Relaxed structures from a DFT study of gaseous SbI3; name: antimony triiodide

They can include metastable forms and fragments. An ion may have rearranged or come apart. Learned potentials proposed many of the starting structures.

The neutral form of SbI3 (3 I and 1 Sb atoms, singlet), relaxed in ωB97X-D3(BJ):
4
pbc="F F F"
Sb -0.811 -0.053 -0.545
I 1.383 -1.34 -1.332
I 0.303 2.323 -0.091
I -0.876 -0.929 1.968

The cation of SbI3 (3 I and 1 Sb atoms, charge +1, doublet), relaxed in ωB97X-D3(BJ):
4
pbc="F F F"
Sb -0.95 0.122 -0.679
I 1.293 -1.414 -0.859
I 0.153 2.421 -0.161
I -0.497 -1.129 1.699

The anion of SbI3 (3 I and 1 Sb atoms, charge -1, doublet), relaxed in ωB97X-D3(BJ):
4
pbc="F F F"
Sb -0.563 0.261 0.094
I 1.662 -1.031 -0.691
I 0.293 2.737 -1.195
I -1.393 -1.967 1.793
